Relaxed surfaces of SnMg2 (Fm-3m)

Miller indices refer to the conventional cell with roughly a = 6.8 Å. A slab's termination, or an adsorbate's site, needn't be the most stable one. Unless it was free, the lattice is the bulk crystal's, which may come from another functional.

A (111) slab (4 Mg and 2 Sn atoms), relaxed in RPBE:
6
Lattice="4.8686 0 0 -2.4343 4.2164 0 0 0 20.2828" pbc="T T F"
Mg 2.434 1.405 7.489
Sn 0 0 8.017
Mg 0 2.811 9.25
Mg 0 0 11.033
Sn 0 2.811 12.266
Mg 2.434 1.405 12.793

A (111) slab with H added as an adsorbate (1 H, 12 Mg and 6 Sn atoms), relaxed in RPBE with the first 9 atoms held:
19
Lattice="0 8.4327 0 -7.3029 4.2164 0 0 0 20.2828" pbc="T T F"
Mg -2.434 1.405 6.239
Mg -4.869 5.622 6.239
Mg 0 5.622 6.239
Sn 0 0 6.767
Sn -2.434 4.216 6.767
Sn -4.869 8.433 6.767
Mg -4.869 2.811 8
Mg 0 2.811 8
Mg -2.434 7.027 8
Mg -7.275 4.233 9.814
Mg -2.463 4.234 9.817
Mg -4.868 8.399 9.817
Sn -4.869 2.838 10.995
Sn -7.28 7.013 10.995
Sn -2.453 7.016 10.99
Mg -2.435 1.405 11.636
Mg 0 5.622 11.636
Mg -4.873 5.619 12.393
H -4.816 5.655 14.123

A (111) slab with H added as an adsorbate (1 H, 12 Mg and 6 Sn atoms, net moment 1 μB), relaxed in RPBE with the first 9 atoms held:
19
Lattice="0 8.4327 0 -7.3029 4.2164 0 0 0 20.2828" pbc="T T F"
Mg -2.434 1.405 6.239
Mg -4.869 5.622 6.239
Mg 0 5.622 6.239
Sn 0 0 6.767
Sn -2.434 4.216 6.767
Sn -4.869 8.433 6.767
Mg -4.869 2.811 8
Mg 0 2.811 8
Mg -2.434 7.027 8
Mg -2.45 4.165 9.801
Mg -0.053 8.445 9.801
Mg -4.826 8.457 9.761
Sn -2.458 6.998 10.987
Sn -4.906 11.238 10.987
Sn -0.065 2.774 11.144
Mg -4.887 5.61 11.548
Mg -0.02 5.612 11.549
Mg -2.618 9.733 11.847
H -1.251 2.088 12.811

A (111) slab with S added as an adsorbate (12 Mg, 1 S and 6 Sn atoms), relaxed in RPBE with the first 9 atoms held:
19
Lattice="0 8.4327 0 -7.3029 4.2164 0 0 0 20.2828" pbc="T T F"
Mg -2.434 1.405 6.239
Mg -4.869 5.622 6.239
Mg 0 5.622 6.239
Sn 0 0 6.767
Sn -2.434 4.216 6.767
Sn -4.869 8.433 6.767
Mg -4.869 2.811 8
Mg 0 2.811 8
Mg -2.434 7.027 8
Mg 0 6.374 9.518
Mg -2.493 4.164 9.766
Mg -4.809 8.38 9.766
Sn -2.651 6.798 11.099
Sn -4.652 11.014 11.097
Sn -7.302 8.223 11.448
Mg -1.963 1.316 11.615
Mg -5.341 5.531 11.614
Mg 0.001 7.11 12.53
S 0 1.025 13.118

A (111) slab (12 Mg and 6 Sn atoms), relaxed in RPBE with the first 9 atoms held:
18
Lattice="0 8.4327 0 -7.3029 4.2164 0 0 0 20.2828" pbc="T T F"
Mg -2.434 1.405 6.239
Mg -4.869 5.622 6.239
Mg 0 5.622 6.239
Sn 0 0 6.767
Sn -2.434 4.216 6.767
Sn -4.869 8.433 6.767
Mg -4.869 2.811 8
Mg 0 2.811 8
Mg -2.434 7.027 8
Mg -2.442 4.209 9.789
Mg -4.879 8.43 9.789
Mg -0.011 8.427 9.788
Sn -0.011 2.807 11.015
Sn -2.444 7.022 11.008
Sn -4.878 11.237 11.015
Mg -4.881 5.615 11.548
Mg -0.012 5.617 11.556
Mg -2.444 9.831 11.556
